Relaxed point defects in GaAlAg2O4 (P2/m)

Each is one defect in a periodic cell, named by the atoms that it adds and removes. Nearby atoms may have rearranged, and its site needn't be the most stable one. Unless it was free, the lattice is the bulk crystal's, which may come from another functional.

O in place of one Al atom (Ag20Al9Ga10O41, charge -2, atomic moments summing to 0.9 μB), loosely relaxed in r2SCAN:
80
Lattice="6.7809 2.9302 -6.1663 -1.694 8.7907 6.1671 8.4797 2.9302 6.1686" pbc="T T T"
Ag 5.922 7.302 -3.07
Ag 5.919 4.394 -3.03
Ag 11.032 4.436 -3.043
Ag 8.473 5.873 -3.047
O 3.48 3.23 -1.048
O 11.054 4.444 -0.976
O 5.969 7.308 -0.96
O 6.03 4.427 -0.934
O 8.431 5.865 -0.939
Ga 0.039 0.035 0.025
Ga 5.034 2.931 0.003
Al 2.546 4.381 0.027
Al 7.636 4.407 0.046
Ga 5.075 5.857 0.022
Ga 10.17 5.892 0.038
Al 7.613 7.297 0.024
Al 12.727 7.352 0.031
Ga 5.03 8.779 0.034
Al 7.515 10.166 0.107
O 9.219 10.32 0.912
O 6.907 2.964 1.013
O 9.302 4.415 1.004
O 4.197 4.45 1.039
O 6.842 5.866 1.024
O 11.898 5.873 1.002
O 1.74 5.951 0.978
O 4.159 7.345 1.014
O 14.331 7.335 1.046
O 9.267 7.359 1.008
O 6.804 8.696 1.016
O 11.889 8.815 1.01
O 4.12 10.243 1.005
O 1.65 3.192 1.1
O 6.687 11.453 1.079
Ag 1.518 8.632 2.868
Ag 9.293 10.285 3.041
Ag 6.778 2.957 3.109
Ag 4.24 4.423 3.119
Ag 9.281 4.416 3.095
Ag 1.669 5.818 3.091
Ag 6.775 5.88 3.132
Ag 11.858 5.875 3.106
Ag 9.323 7.345 3.103
Ag 4.213 7.351 3.117
Ag 6.767 8.793 3.114
Ag 11.854 8.796 3.113
Ag 4.227 10.266 3.106
Ag 6.768 11.728 3.095
Ag 11.859 11.717 3.098
O 1.085 8.521 4.909
O 2.188 9.357 4.963
O 9.11 4.403 5.118
O 9.361 10.272 5.143
O 6.683 2.945 5.215
O 4.279 4.427 5.217
O 1.608 5.826 5.214
O 6.692 5.889 5.227
O -0.891 7.237 5.199
O 4.296 7.366 5.221
O 9.381 7.362 5.182
O 6.749 8.816 5.205
O 11.821 8.866 5.209
O 4.404 10.324 5.204
O 11.795 11.735 5.176
O 6.762 11.769 5.194
Al 11.012 10.271 6.131
Ga 8.475 11.746 6.123
Ga 8.572 5.832 6.222
Ga 3.374 5.897 6.162
Al 5.965 7.328 6.182
Ga 8.493 8.788 6.176
Al 5.974 10.304 6.185
Al 11.02 13.228 6.155
Ga 3.498 8.861 6.317
O 10.219 11.747 7.04
O 7.61 10.283 7.15
O 7.572 7.344 7.163
O 5.232 8.789 7.178
O 2.785 10.294 7.293
Ag 7.547 10.21 9.261

Ag in place of one O atom (Ag21Al10Ga10O39, charge +1), loosely relaxed in r2SCAN:
80
Lattice="6.7809 2.9302 -6.1663 -1.694 8.7907 6.1671 8.4797 2.9302 6.1686" pbc="T T T"
Ag 5.972 4.396 -3.171
O 6.033 4.476 -1.082
O 3.364 2.875 -0.964
O 8.442 5.887 -0.988
O 5.992 7.356 -1.013
O 11.067 4.419 -0.788
Al 2.36 1.443 -0.191
Ga 5.202 3.04 -0.233
Al 2.533 4.42 -0.034
Al 7.662 4.427 -0.031
Ga 15.2 5.847 -0.033
Ga 5.096 5.91 -0.035
Ga 10.17 5.89 0.023
Al 7.629 7.347 -0.023
Ga 5.081 8.802 -0.01
Al 7.616 10.264 0.005
O 1.727 2.922 0.911
O 6.836 2.967 0.908
O 4.198 4.413 0.918
O 6.824 5.873 0.939
O 14.355 7.343 0.927
O 6.792 11.753 0.918
O 9.238 4.416 0.996
O 1.754 5.845 0.962
O 11.933 5.916 1.017
O 4.195 7.326 0.973
O 9.261 7.343 0.972
O 6.821 8.802 0.965
O 11.922 8.813 0.957
O 9.255 10.242 0.969
O 4.185 10.26 0.988
Ag 3.948 2.097 1.692
Ag 9.248 4.341 3.038
Ag 6.756 5.842 3.042
Ag 1.695 2.93 3.076
Ag 6.678 2.854 3.05
Ag -0.752 4.356 3.051
Ag 4.239 4.475 3.08
Ag 11.882 5.845 3.088
Ag 1.704 5.872 3.068
Ag 9.319 7.177 3.06
Ag 4.229 7.352 3.077
Ag 1.721 8.798 3.123
Ag 6.738 8.767 3.066
Ag 11.903 8.755 3.057
Ag 9.291 9.878 3.067
Ag 4.267 10.263 3.081
Ag 6.865 11.735 3.055
Ag 9.708 12.357 3.525
O 9.275 4.402 5.097
O 6.702 5.88 5.147
O 6.69 2.92 5.185
O 4.281 4.411 5.18
O 1.636 5.887 5.169
O -0.797 7.343 5.169
O 9.384 7.32 5.154
O 4.277 7.355 5.178
O 6.741 8.809 5.165
O 11.824 8.791 5.161
O 1.672 8.864 5.245
O 4.264 10.248 5.196
O 9.387 10.265 5.198
O 6.753 11.731 5.177
O 11.812 11.726 5.201
Al 5.918 4.41 6.147
Ga 3.39 5.874 6.141
Ga 8.425 5.886 6.118
Al 5.931 7.34 6.135
Ga 3.413 8.778 6.24
Ga 8.483 8.8 6.153
Al 5.956 10.27 6.155
Al 11.027 10.259 6.173
Ga 8.474 11.727 6.246
Al 11.015 13.202 6.24
O 7.585 7.334 7.12
O 5.178 8.798 7.122
O 7.58 10.256 7.158
O 10.248 11.689 7.199
Ag 5.358 8.681 9.238
Ag 7.672 10.27 9.249

Ag in place of one O atom (Ag21Al10Ga10O39, charge +3), loosely relaxed in r2SCAN:
80
Lattice="6.7809 2.9302 -6.1663 -1.694 8.7907 6.1671 8.4797 2.9302 6.1686" pbc="T T T"
Ag 5.91 4.434 -3.164
Ag 10.139 4.278 -2.608
O 6.062 4.484 -1.083
O 8.479 5.889 -1.01
O 6.032 7.36 -1.001
O 3.384 2.842 -0.917
O 11.14 4.384 -0.826
Ga 5.167 3.092 -0.257
Al 2.362 1.472 -0.145
Al 2.559 4.399 0.02
Al 7.684 4.44 -0.045
Ga 5.128 5.906 -0.019
Al 7.666 7.346 -0.009
Ga 5.124 8.797 -0.003
Ga 10.21 8.75 -0.001
Al 7.647 10.261 0.031
Ga 10.226 5.874 0.066
O 1.775 2.897 0.945
O 6.83 2.924 0.932
O 4.245 4.335 0.945
O 6.862 5.86 0.943
O 14.389 7.338 0.946
O 6.858 11.767 0.948
O 9.27 4.393 0.971
O 1.778 5.844 0.989
O 11.974 5.884 1.026
O 4.228 7.311 0.966
O 9.295 7.334 0.993
O 6.872 8.806 0.987
O 11.939 8.801 0.969
O 4.229 10.251 0.991
O 9.323 10.318 0.97
Ag 1.537 3.095 3.03
Ag 9.359 4.442 3.033
Ag 4.282 7.246 3.029
Ag 6.503 11.533 3.018
Ag 6.935 3.023 3.121
Ag 4.275 4.252 3.067
Ag 1.735 5.899 3.094
Ag 6.802 5.865 3.051
Ag 11.88 5.863 3.106
Ag 9.347 7.36 3.091
Ag 6.807 8.744 3.084
Ag 1.7 8.781 3.121
Ag 11.87 8.78 3.08
Ag 4.147 10.168 3.074
Ag 9.347 10.347 3.084
Ag 11.966 11.645 3.138
O 9.305 4.403 5.102
O 4.361 7.248 5.114
O 6.742 2.914 5.201
O 4.32 4.366 5.174
O 1.693 5.909 5.201
O 6.742 5.859 5.159
O 9.413 7.318 5.187
O -0.75 7.352 5.186
O 6.735 8.795 5.186
O 11.855 8.757 5.192
O 4.242 10.253 5.213
O 9.403 10.263 5.195
O 6.739 11.725 5.162
O 11.851 11.711 5.218
O 1.696 8.89 5.267
Ga 3.47 8.636 5.946
Ga 8.457 5.881 6.129
Al 5.979 7.297 6.143
Al 5.993 10.26 6.143
Al 5.956 4.389 6.154
Ga 8.508 8.791 6.16
Al 11.057 10.245 6.177
Al 11.067 13.173 6.213
Ga 8.535 11.699 6.261
O 7.592 7.336 7.141
O 5.126 8.814 7.125
O 7.59 10.251 7.162
O 10.283 11.681 7.206
Ag 3.446 10.311 8.035
Ag 7.62 7.369 9.24
Ag 7.672 10.266 9.262
Ga 6.767 11.711 12.309

Ag in place of one O atom (Ag21Al10Ga10O39, charge +2, atomic moments summing to 0.8 μB), loosely relaxed in r2SCAN:
80
Lattice="6.7809 2.9302 -6.1663 -1.694 8.7907 6.1671 8.4797 2.9302 6.1686" pbc="T T T"
Ag 5.912 4.431 -3.159
Ag 10.14 4.268 -2.618
O 6.058 4.471 -1.076
O 8.473 5.884 -0.995
O 6.024 7.353 -1.005
O 3.383 2.849 -0.927
O 11.13 4.388 -0.803
Ga 5.16 3.077 -0.241
Al 2.398 1.468 -0.101
Al 2.564 4.402 0.016
Al 7.685 4.433 -0.035
Ga 5.121 5.902 -0.019
Al 7.662 7.34 -0.013
Ga 5.12 8.797 -0.011
Ga 10.207 8.753 -0.004
Al 7.65 10.256 0.027
Ga 10.221 5.875 0.066
O 1.768 2.908 0.942
O 6.859 2.937 0.93
O 4.245 4.366 0.932
O 6.857 5.862 0.945
O 14.39 7.34 0.945
O 6.845 11.748 0.946
O 9.271 4.396 0.99
O 1.782 5.844 0.985
O 11.975 5.891 1.029
O 4.225 7.318 0.964
O 9.291 7.332 0.992
O 6.866 8.799 0.978
O 11.946 8.802 0.964
O 4.227 10.249 0.988
O 9.322 10.28 0.961
Ag 1.535 3.081 3.041
Ag 4.277 7.249 3.034
Ag 6.502 11.529 3.031
Ag 6.925 3.009 3.116
Ag 4.267 4.256 3.065
Ag 9.356 4.434 3.051
Ag 1.734 5.891 3.086
Ag 6.799 5.859 3.051
Ag 11.88 5.865 3.109
Ag 9.346 7.361 3.086
Ag 6.806 8.744 3.075
Ag 1.697 8.779 3.128
Ag 11.866 8.792 3.072
Ag 4.148 10.165 3.073
Ag 9.335 10.338 3.084
Ag 11.936 11.672 3.12
O 9.335 4.4 5.123
O 4.353 7.266 5.122
O 6.744 2.918 5.204
O 4.32 4.37 5.182
O 1.684 5.895 5.19
O 6.749 5.861 5.158
O -0.753 7.344 5.18
O 9.417 7.323 5.179
O 6.749 8.797 5.175
O 11.849 8.769 5.18
O 4.26 10.252 5.201
O 9.405 10.266 5.202
O 6.749 11.725 5.172
O 11.844 11.717 5.213
O 1.699 8.879 5.266
Ga 3.468 8.655 5.996
Ga 8.47 5.88 6.131
Al 5.983 7.304 6.142
Al 5.996 10.259 6.143
Al 5.957 4.394 6.157
Ga 8.514 8.794 6.155
Al 11.054 10.248 6.174
Al 11.064 13.177 6.216
Ga 8.531 11.703 6.263
O 7.602 7.335 7.133
O 5.165 8.793 7.115
O 7.597 10.247 7.161
O 10.283 11.681 7.21
Ag 3.419 10.347 7.969
Ag 7.609 7.371 9.234
Ag 7.666 10.26 9.257
Ga 6.773 11.71 12.313

Ag in place of one Ga atom (Ag21Al10Ga9O40, charge -2), loosely relaxed in r2SCAN:
80
Lattice="6.7809 2.9302 -6.1663 -1.694 8.7907 6.1671 8.4797 2.9302 6.1686" pbc="T T T"
Ag 5.922 4.409 -3.06
Ag 8.48 5.854 -3.071
Ag 5.936 7.322 -3.082
O 3.41 2.974 -0.954
O 6.007 4.389 -0.964
O 11.006 4.366 -0.977
O 8.42 5.849 -0.968
O 5.994 7.275 -0.97
Al 2.582 1.47 0.001
Ga 5.114 2.939 0.015
Al 2.554 4.396 0.01
Al 7.635 4.39 0.008
Ga 5.088 5.853 0.005
Ga 10.164 5.855 0.012
Al 7.632 7.318 0.009
Al 12.698 7.322 0.01
Ga 5.084 8.799 -0.006
Ga 10.176 8.788 0.002
O 1.776 2.944 1.001
O 6.859 2.927 0.988
O 4.201 4.404 1.006
O 9.255 4.379 0.984
O 6.84 5.845 0.991
O 1.752 5.864 0.984
O 11.881 5.85 1.009
O 4.18 7.286 0.964
O 9.263 7.307 1.009
O 6.851 8.773 0.989
O 11.88 8.826 0.968
O 9.325 10.236 0.967
O 7.128 11.721 1.04
O 14.203 7.559 1.084
O 4.02 10.012 1.069
Ag 6.762 2.927 3.089
Ag 4.239 4.396 3.107
Ag 9.35 4.411 3.07
Ag 1.705 5.854 3.096
Ag 6.787 5.854 3.089
Ag 11.877 5.863 3.109
Ag 4.241 7.324 3.063
Ag 9.329 7.322 3.108
Ag 1.695 8.784 3.058
Ag 6.783 8.79 3.079
Ag 11.867 8.791 3.075
Ag 4.221 10.234 3.093
Ag 9.331 10.25 3.064
Ag 6.804 11.717 3.071
Ag 9.328 13.183 3.085
O 6.42 2.924 5.117
O 9.564 4.653 5.09
O -0.62 7.064 5.075
O 4.244 4.41 5.204
O 1.694 5.817 5.203
O 6.72 5.871 5.178
O 4.308 7.338 5.162
O 9.392 7.362 5.207
O 1.688 8.795 5.157
O 6.73 8.797 5.177
O 11.818 8.783 5.186
O 9.371 10.241 5.165
O 4.315 10.266 5.183
O 6.71 11.717 5.175
O 11.795 11.702 5.165
Ga 8.486 5.844 6.176
Al 0.873 7.322 6.159
Al 5.94 7.324 6.16
Ga 3.404 8.79 6.155
Ga 8.482 8.792 6.165
Al 5.937 10.254 6.157
Al 11.018 10.25 6.159
Ga 8.454 11.706 6.15
Al 10.991 13.174 6.166
O 7.577 7.367 7.14
O 5.15 8.796 7.133
O 2.563 10.278 7.146
O 7.563 10.257 7.131
O 10.161 11.673 7.12
Ag 5.09 8.79 9.238
Ag 7.651 10.233 9.223
Ag 6.785 11.718 12.285

Ag in place of one Ga atom (Ag21Al10Ga9O40, charge -1, atomic moments summing to 1 μB), relaxed in r2SCAN:
80
Lattice="6.7809 2.9302 -6.1663 -1.694 8.7907 6.1671 8.4797 2.9302 6.1686" pbc="T T T"
Ag 5.917 4.41 -3.057
Ag 8.478 5.852 -3.065
O 3.367 2.945 -0.962
O 5.997 4.388 -0.968
O 11.012 4.371 -0.98
O 8.42 5.847 -0.961
O 5.997 7.278 -0.98
Al 2.589 1.46 0.03
Ga 5.106 2.933 0.001
Al 2.548 4.391 0.01
Al 7.633 4.39 0.012
Ga 5.086 5.852 0.006
Ga 10.161 5.856 0.015
Al 7.633 7.315 0.01
Al 12.683 7.333 0.002
Ga 5.1 8.778 -0.039
O 1.764 2.933 1.002
O 6.851 2.924 0.979
O 4.193 4.398 0.993
O 9.26 4.383 0.999
O 6.834 5.847 0.991
O 1.753 5.863 0.979
O 11.89 5.851 1
O 4.185 7.316 0.964
O 9.264 7.31 1.009
O 6.846 8.774 0.983
O 11.886 8.823 0.969
O 4.096 10.131 0.989
O 9.326 10.238 0.97
O 7.108 11.706 1.049
O 14.214 7.517 1.07
Ag 6.755 2.928 3.074
Ag -0.844 4.392 3.082
Ag 4.232 4.396 3.098
Ag 9.331 4.387 3.099
Ag 1.707 5.852 3.09
Ag 6.784 5.855 3.09
Ag 11.868 5.856 3.1
Ag 4.245 7.329 3.063
Ag 9.326 7.316 3.104
Ag 1.703 8.787 3.065
Ag 6.787 8.788 3.076
Ag 11.865 8.792 3.076
Ag 9.339 10.249 3.069
Ag 4.24 10.257 3.066
Ag 6.815 11.717 3.091
O 6.463 2.939 5.116
O -0.642 7.127 5.096
O 4.244 4.407 5.197
O 9.475 4.514 5.176
O 1.684 5.822 5.197
O 6.725 5.871 5.182
O 4.306 7.335 5.158
O 9.386 7.33 5.202
O 1.681 8.793 5.165
O 6.737 8.797 5.174
O 11.818 8.782 5.188
O 9.377 10.247 5.173
O 4.31 10.262 5.166
O 6.719 11.721 5.186
O 11.806 11.711 5.163
Al 10.982 13.185 6.136
Ga 3.395 5.857 6.167
Ga 8.47 5.867 6.205
Al 0.888 7.312 6.164
Al 5.938 7.329 6.156
Ag -1.692 8.787 6.165
Ga 3.409 8.79 6.151
Ga 8.484 8.793 6.16
Al 5.938 10.255 6.153
Al 11.022 10.253 6.156
Ga 8.464 11.712 6.165
O 7.574 7.367 7.147
O 5.151 8.797 7.127
O 2.558 10.274 7.146
O 7.573 10.257 7.134
O 10.203 11.7 7.127
Ag 5.092 8.792 9.23
Ag 7.653 10.234 9.223
Ag 2.548 10.253 9.25

Ag in place of one Al atom (Ag21Al9Ga10O40, charge -2), relaxed in r2SCAN:
80
Lattice="6.7809 2.9302 -6.1663 -1.694 8.7907 6.1671 8.4797 2.9302 6.1686" pbc="T T T"
Ag 5.943 4.397 -3.062
Ag 8.47 5.89 -3.055
O 3.51 3.284 -1.074
O 6.036 4.426 -0.964
O 11.053 4.4 -0.98
O 8.441 5.834 -0.96
O 5.985 7.303 -0.993
Ag 2.545 1.465 -0.002
Ga 5.1 2.949 -0.002
Al 7.647 4.39 0.011
Al 2.544 4.466 0.009
Ga 5.087 5.867 0.006
Ga 10.179 5.858 0.011
Al 7.633 7.282 0.005
Al 12.721 7.325 0.01
Ga 5.087 8.784 -0.004
Ga 10.175 8.78 0.005
Al 7.63 10.184 -0.008
O 6.893 2.949 0.971
O 4.198 4.44 1.015
O 9.295 4.392 0.981
O 6.845 5.846 0.996
O 11.909 5.851 0.984
O 1.739 5.966 0.969
O 4.189 7.348 0.994
O 9.283 7.299 0.999
O 14.344 7.32 1.012
O 6.832 8.694 0.962
O 11.916 8.776 1
O 4.138 10.225 0.963
O 9.28 10.213 1.001
O 1.583 3.28 1.089
O 6.665 11.369 1.074
Ag 6.783 2.93 3.083
Ag 4.24 4.399 3.1
Ag 9.295 4.392 3.054
Ag 1.697 5.861 3.083
Ag 6.781 5.858 3.108
Ag 11.884 5.895 3.075
Ag 4.244 7.325 3.098
Ag 9.333 7.325 3.087
Ag 1.707 8.762 3.054
Ag 6.783 8.776 3.065
Ag 11.874 8.803 3.105
Ag 4.234 10.252 3.061
Ag 9.324 10.256 3.081
Ag 6.773 11.687 3.095
Ag 9.358 13.188 3.114
O 9.008 4.395 5.064
O 1.813 8.439 5.077
O 6.675 2.912 5.196
O 4.292 4.387 5.197
O 1.654 5.756 5.198
O 6.688 5.877 5.211
O -0.805 7.282 5.151
O 4.327 7.294 5.196
O 9.375 7.367 5.166
O 6.739 8.806 5.168
O 11.823 8.887 5.208
O 4.311 10.259 5.155
O 9.372 10.284 5.169
O 6.744 11.73 5.185
O 11.81 11.735 5.174
Ga 8.477 5.875 6.179
Al 5.938 7.326 6.168
Ga 3.399 8.776 6.157
Ga 8.481 8.803 6.16
Al 5.933 10.256 6.158
Al 11.021 10.3 6.163
Ga 8.474 11.724 6.157
Al 11.007 13.191 6.156
Ga 13.556 14.632 6.169
O 7.548 7.359 7.138
O 5.187 8.774 7.125
O 7.581 10.265 7.137
O 10.213 11.748 7.128
O 2.866 10.257 7.27
Ag 7.631 7.326 9.238
Ag 5.093 8.794 9.228
Ag 7.632 10.252 9.234

Ag in place of one Al atom (Ag21Al9Ga10O40, charge -1, atomic moments summing to 0.9 μB), relaxed in r2SCAN:
80
Lattice="6.7809 2.9302 -6.1663 -1.694 8.7907 6.1671 8.4797 2.9302 6.1686" pbc="T T T"
Ag 5.942 4.397 -3.063
Ag 8.461 5.898 -3.027
O 3.425 3.165 -1.011
O 6.01 4.416 -0.965
O 11.062 4.408 -0.989
O 5.988 7.303 -0.983
O 8.436 5.829 -0.947
Ag 2.544 1.465 0.001
Ga 5.108 2.952 0.003
Al 7.64 4.389 0.014
Al 2.521 4.477 0.043
Ga 5.082 5.868 0.013
Ga 10.18 5.856 0.017
Al 7.634 7.283 0.015
Al 12.723 7.326 0.018
Ga 5.091 8.783 -0.012
Ga 10.181 8.77 0.005
Al 7.653 10.174 -0.043
O 6.863 2.936 0.974
O 4.191 4.425 1.013
O 9.287 4.386 0.989
O 6.836 5.844 1.002
O 11.921 5.851 0.988
O 1.735 5.975 0.972
O 4.186 7.348 0.984
O 9.283 7.299 1.008
O 14.358 7.318 1.011
O 6.836 8.731 0.963
O 11.923 8.777 1.001
O 4.164 10.235 0.965
O 9.285 10.214 0.988
O 6.75 11.486 1.011
O 1.573 3.283 1.12
Ag 1.715 8.754 3.027
Ag 6.783 2.931 3.084
Ag 4.239 4.397 3.105
Ag 9.315 4.393 3.072
Ag 1.696 5.861 3.083
Ag 6.786 5.858 3.112
Ag 11.875 5.879 3.087
Ag 4.25 7.318 3.085
Ag 9.33 7.328 3.098
Ag 6.785 8.783 3.065
Ag 11.873 8.798 3.103
Ag 4.234 10.253 3.063
Ag 9.326 10.254 3.069
Ag 6.781 11.703 3.082
Ag 9.34 13.188 3.096
O 1.822 8.437 5.046
O 9.145 4.415 5.131
O 6.705 2.925 5.193
O 4.301 4.382 5.201
O 1.658 5.747 5.194
O 6.719 5.866 5.216
O -0.797 7.296 5.153
O 4.342 7.276 5.181
O 9.369 7.365 5.181
O 6.732 8.804 5.167
O 11.818 8.85 5.206
O 4.297 10.261 5.158
O 9.371 10.284 5.159
O 6.732 11.73 5.18
O 11.817 11.737 5.167
Ga 3.409 8.747 6.12
Ga 8.473 11.729 6.148
Ga 8.465 5.902 6.218
Al 5.938 7.325 6.168
Ga 8.474 8.813 6.16
Al 5.932 10.255 6.151
Al 11.02 10.298 6.153
Al 11.014 13.193 6.154
Ga 13.548 14.628 6.165
O 5.156 8.785 7.119
O 7.574 10.272 7.132
O 10.217 11.753 7.114
O 7.534 7.377 7.153
O 2.729 10.236 7.204
Ag 5.088 8.793 9.224
Ag 7.633 10.255 9.23
Ag 7.624 7.334 9.25

Ga in place of one O atom (Ag20Al10Ga11O39, charge +1), loosely relaxed in r2SCAN:
80
Lattice="6.7809 2.9302 -6.1663 -1.694 8.7907 6.1671 8.4797 2.9302 6.1686" pbc="T T T"
Ga 6.73 2.94 -6.071
Ag 5.917 4.43 -3.082
Ag 8.485 5.834 -3.098
O 3.372 2.996 -1.033
O 5.986 4.413 -0.992
O 8.435 5.835 -0.981
O 5.987 7.338 -1.004
O 11.064 4.398 -0.878
Al 2.579 1.615 -0.147
Ga 5.108 2.967 -0.012
Al 2.543 4.439 -0.018
Al 7.634 4.379 -0.012
Ga 10.169 5.848 0.024
Ga 5.088 5.872 -0.024
Al 7.631 7.275 -0.022
Ga 5.074 8.788 -0.008
O 9.221 10.283 0.781
O 1.772 2.945 0.94
O 6.865 8.786 0.916
O 11.914 8.813 0.943
O 6.79 2.925 0.991
O 4.187 4.396 0.963
O 9.243 4.4 1.032
O 1.77 5.836 0.986
O 6.826 5.858 0.965
O 11.93 5.899 0.983
O 4.195 7.323 0.967
O 9.277 7.33 0.962
O 14.325 7.377 0.987
O 4.165 10.235 0.984
Ga 8.752 11.563 2.165
Ag 6.469 11.746 2.862
Ag 1.691 5.828 3.034
Ag 11.887 5.865 3.048
Ag 4.263 7.378 3.033
Ag 6.838 8.856 3.049
Ag 6.863 2.979 3.095
Ag 9.334 4.316 3.133
Ag 4.237 4.567 3.058
Ag 6.774 5.888 3.067
Ag 9.311 7.113 3.063
Ag 12.027 8.75 3.055
Ag 1.649 8.772 3.089
Ag 4.178 10.237 3.065
Ag 11.708 11.704 3.057
Ag 4.388 1.909 3.221
Ag 9.606 9.681 3.35
O 1.677 5.766 5.099
O 4.3 7.301 5.108
O 4.268 10.295 5.147
O 6.743 2.939 5.201
O 4.305 4.383 5.155
O 6.746 5.872 5.17
O 9.377 7.33 5.174
O -0.786 7.383 5.246
O 1.523 8.811 5.197
O 6.738 8.806 5.171
O 11.816 8.813 5.171
O 6.706 11.722 5.208
O 11.811 11.732 5.205
O 9.394 4.347 5.273
O 9.36 10.272 5.372
Al 0.886 7.164 5.947
Ga 3.431 8.79 5.974
Al 5.934 4.407 6.139
Ga 3.423 5.824 6.131
Al 5.942 7.344 6.135
Ga 8.474 5.884 6.181
Ga 8.459 8.809 6.217
Al 5.935 10.269 6.157
Al 11.013 10.287 6.21
Ga 8.435 11.727 6.195
Al 11.006 13.184 6.187
O 7.568 7.338 7.149
O 5.095 8.789 7.069
O 2.428 10.195 7.075
O 7.519 10.252 7.207
O 10.239 11.743 7.205
Ag 7.628 7.359 9.242
Ag 7.57 10.225 9.292

Ga in place of one O atom (Ag20Al10Ga11O39, charge +3), loosely relaxed in r2SCAN:
80
Lattice="6.7809 2.9302 -6.1663 -1.694 8.7907 6.1671 8.4797 2.9302 6.1686" pbc="T T T"
Ag 5.856 4.459 -3.116
O 3.397 3 -1.069
O 6.014 4.427 -1.021
O 8.434 5.834 -0.982
O 5.997 7.35 -0.994
O 11.049 4.368 -0.944
Al 2.566 1.658 -0.253
Ga 5.129 3.005 -0.062
Al 2.54 4.449 -0.029
Al 7.64 4.4 0.034
Ga 10.162 5.845 -0.001
Ga 5.091 5.88 -0.022
Al 7.633 7.268 -0.01
Ga 5.073 8.776 0.018
O 1.778 2.915 0.914
O 4.184 4.383 0.939
O 1.748 5.852 0.95
O 11.92 5.866 0.944
O 6.866 8.807 0.926
O 6.77 2.92 0.993
O 9.27 4.409 1.029
O 6.825 5.857 0.979
O 4.187 7.323 0.98
O 9.276 7.347 0.966
O 14.353 7.31 0.958
O 11.898 8.793 0.963
O 4.184 10.27 0.965
O 9.182 10.323 0.975
Ga 8.129 11.712 1.833
Ag 4.243 4.441 3.039
Ag 1.709 5.816 3.014
Ag 11.856 5.876 3.008
Ag 1.711 2.893 3.058
Ag 6.806 2.975 3.062
Ag 9.317 4.379 3.11
Ag 6.775 5.884 3.082
Ag 4.233 7.318 3.066
Ag 9.309 7.271 3.065
Ag 1.631 8.754 3.089
Ag 6.779 8.815 3.067
Ag 11.894 8.786 3.068
Ag 4.109 10.196 3.056
Ag 4.391 1.654 3.167
Ag 9.47 10.057 3.174
Ag 6.33 11.708 3.252
O 6.675 2.923 5.145
O 4.295 4.369 5.139
O 1.705 5.783 5.109
O 9.38 4.322 5.244
O 6.728 5.858 5.184
O 4.256 7.304 5.171
O 9.372 7.309 5.162
O -0.796 7.391 5.241
O 6.705 8.797 5.192
O 11.823 8.816 5.164
O 4.248 10.28 5.167
O 9.362 10.255 5.228
O 11.817 11.731 5.187
O 1.528 8.783 5.257
O 6.711 11.708 5.32
Al 0.868 7.124 5.913
Ga 8.324 2.927 6.074
Al 5.909 4.401 6.136
Ga 3.431 5.794 6.117
Ga 3.449 8.789 6.059
Ga 8.465 5.876 6.184
Al 5.939 7.323 6.16
Ga 8.46 8.783 6.172
Al 5.936 10.248 6.218
Al 11.019 10.264 6.172
Ga 8.459 11.707 6.216
Al 10.986 13.162 6.171
O 5.096 8.783 7.139
O 2.385 10.174 7.139
O 7.569 7.317 7.157
O 7.568 10.224 7.197
O 10.228 11.712 7.163
Ag 7.641 7.345 9.249
Ag 5.085 8.79 9.25
Ag 7.61 10.25 9.278

Ga in place of one O atom (Ag20Al10Ga11O39, charge -1), loosely relaxed in r2SCAN:
80
Lattice="6.7809 2.9302 -6.1663 -1.694 8.7907 6.1671 8.4797 2.9302 6.1686" pbc="T T T"
Ag 5.987 4.431 -3.143
O 3.335 2.913 -1.059
O 6.022 4.432 -1.047
O 5.998 7.332 -1.008
O 8.448 5.872 -0.928
O 11.075 4.4 -0.537
Al 2.401 1.481 -0.275
Ga 5.128 2.978 -0.207
Al 2.538 4.397 -0.026
Al 7.636 4.407 -0.012
Ga 5.094 5.869 -0.029
Al 7.625 7.329 -0.018
Ga 5.092 8.78 -0.028
Ga 10.153 5.902 0.125
O 1.757 2.895 0.858
O 6.784 2.91 0.919
O 4.198 4.342 0.894
O 14.381 7.338 0.945
O 6.833 8.799 0.941
O 11.921 8.823 0.947
O 9.271 10.293 0.905
O 6.879 11.774 0.892
O 9.184 4.394 1.048
O 1.766 5.824 0.964
O 6.809 5.859 0.954
O 4.211 7.303 0.951
O 9.251 7.366 0.999
O 4.227 10.258 0.986
O 11.983 5.951 1.053
Ag 4.26 7.275 3.029
Ag 4.315 10.273 3.041
Ag 1.795 2.874 3.069
Ag 6.726 2.88 3.067
Ag 4.244 4.316 3.062
Ag 9.242 4.391 3.067
Ag 1.717 5.807 3.07
Ag 6.756 5.853 3.063
Ag 11.886 5.907 3.069
Ag 9.318 7.377 3.09
Ag 1.718 8.759 3.087
Ag 6.81 8.806 3.06
Ag 11.87 8.83 3.061
Ag 9.342 10.295 3.078
Ag 6.847 11.749 3.075
Ag 9.395 13.115 3.678
O 9.275 4.392 5.1
O 4.313 7.295 5.118
O 1.634 8.822 5.129
O 4.312 10.261 5.104
O 6.703 2.911 5.217
O 4.286 4.375 5.215
O 1.648 5.866 5.177
O 6.722 5.866 5.175
O -0.794 7.342 5.186
O 9.379 7.325 5.175
O 6.752 8.799 5.176
O 11.823 8.784 5.18
O 9.38 10.279 5.245
O 6.755 11.723 5.231
O 11.814 11.733 5.246
Ga 3.449 8.741 5.994
Ga 8.449 2.927 6.143
Ga 3.398 5.858 6.145
Al 0.847 7.321 6.144
Al 5.949 7.331 6.141
Al 5.934 4.41 6.157
Ga 8.448 5.884 6.15
Ga 8.491 8.794 6.153
Al 11.034 10.244 6.174
Al 5.949 10.252 6.151
Ga 8.468 11.687 6.316
Al 11.057 13.181 6.302
O 7.581 7.335 7.129
O 5.146 8.79 7.061
O 7.558 10.228 7.182
O 10.294 11.634 7.239
Ga 2.383 10.238 7.688
Ag 7.65 7.325 9.23
Ag 5.052 8.8 9.235
Ag 7.608 10.232 9.271
